Relaxed surfaces of SrCdZn3Se5 (P213)

Miller indices refer to the conventional cell with roughly a = 10.0 Å. A slab's termination, or an adsorbate's site, needn't be the most stable one. Unless it was free, the lattice is the bulk crystal's, which may come from another functional.

A (210) slab (12 Cd, 60 Se, 12 Sr and 36 Zn atoms), relaxed in r2SCAN+rVV10 with the first 52 atoms held:
120
Lattice="9.9624 0 0 0 22.2766 0 0 0 29.314" pbc="T T F"
Se 0.56 10.953 12.163
Se 4.369 12.544 12.155
Zn 2.996 14.534 12.173
Se 8.645 7.094 12.276
Cd 8.2 9.699 12.292
Se 4.421 16.586 12.292
Cd 3.218 5.895 12.567
Se 3.664 8.5 12.582
Se 9.402 21.284 12.567
Zn 7.978 1.059 12.685
Se 9.35 3.05 12.703
Se 5.541 4.641 12.695
Zn 3.822 18.899 13.013
Cd 6.744 15.731 13.218
Se 2.942 1.3 13.519
Se 5.594 20.323 13.835
Zn 1.985 9.816 13.876
Sr 8.835 12.862 13.942
Se 8.246 17.746 13.889
Se 1.317 14.779 14.003
Sr 6.109 7.398 14.153
Zn 1.159 2.853 14.336
Zn 5.275 12.109 14.354
Zn 9.669 6.617 14.508
Se 1.717 5.223 14.581
Se 7.021 10.339 14.569
Se 6.698 1.46 14.733
Se 2.039 18.62 14.745
Zn 4.688 0.066 14.806
Zn 6.141 3.83 14.978
Zn 0.294 16.85 14.96
Sr 1.128 21.562 15.161
Se 6.298 14.181 15.311
Se 3.264 11.214 15.425
Sr 3.853 16.098 15.372
Zn 6.966 19.143 15.438
Se 0.613 8.637 15.479
Se 7.923 5.383 15.795
Cd 1.763 13.228 16.096
Zn 8.803 10.061 16.301
Se 0.56 2.042 16.619
Se 4.369 3.633 16.611
Zn 2.996 5.624 16.629
Cd 8.2 0.788 16.747
Se 4.421 7.676 16.747
Se 8.645 20.46 16.732
Se 9.402 12.373 17.022
Cd 3.218 19.261 17.022
Se 3.664 21.866 17.038
Zn 7.978 14.425 17.141
Se 9.35 16.416 17.159
Se 5.541 18.007 17.151
Se 5.34 22.106 7.723
Se 4.294 3.451 7.814
Se 3.704 17.402 7.978
Zn 3.472 1.207 8.162
Se 5.709 13.789 8.242
Cd 3.434 14.895 8.451
Cd 6.476 2.309 8.701
Se 2.985 10.069 9
Se 8.272 4.156 9.147
Zn 3.933 5.441 9.069
Se 1.389 1.266 9.44
Se 5.656 6.948 9.392
Sr 6.207 16.478 9.616
Sr 8.63 21.941 9.619
Zn 2.448 18.123 9.759
Se 7.246 19.33 9.856
Zn 5.414 20.987 9.95
Se 1.712 13.943 10.114
Se 6.896 10.347 10.152
Zn 5.99 12.549 10.23
Se 1.888 5.266 10.347
Zn 4.809 9.102 10.254
Zn 0.162 3.382 10.448
Sr 1.204 8.307 10.654
Zn 2.451 11.618 10.675
Zn 7.107 5.584 10.843
Zn 9.935 15.358 10.942
Se 3.341 20.108 10.894
Se 6.221 0.869 11.028
Sr 3.781 2.779 11.069
Se 0.573 17.605 11.087
Se 7.873 14.29 11.361
Cd 1.791 22.066 11.64
Zn 8.624 19.028 11.831
Zn 3.643 9.932 17.483
Cd 6.772 6.894 17.674
Se 2.892 14.669 17.953
Sr 8.762 3.904 18.245
Se 5.554 11.355 18.227
Se 1.24 5.814 18.286
Se 8.322 8.851 18.42
Zn 4.954 13.602 18.372
Zn 2.126 1.099 18.471
Zn 7.432 17.341 18.639
Sr 6.185 20.652 18.66
Zn 5.143 3.301 18.866
Se 6.869 1.417 18.967
Zn 1.008 16.41 19.084
Zn 9.79 19.857 19.06
Se 6.693 15.016 19.2
Se 1.915 18.613 19.162
Zn 0.432 7.973 19.364
Se 2.265 9.629 19.458
Zn 7.429 10.836 19.555
Sr 3.649 7.019 19.695
Sr 1.226 12.482 19.698
Se 6.37 5.417 19.874
Se 0.675 22.012 19.922
Zn 8.914 1.242 20.245
Se 3.291 2.527 20.167
Se 7.967 18.891 20.313
Cd 1.494 4.374 20.613
Cd 8.415 14.065 20.863
Se 0.728 15.171 21.072
Zn 8.453 5.476 21.152
Se 8.685 11.558 21.336
Se 9.275 3.232 21.5
Se 0.359 6.853 21.591
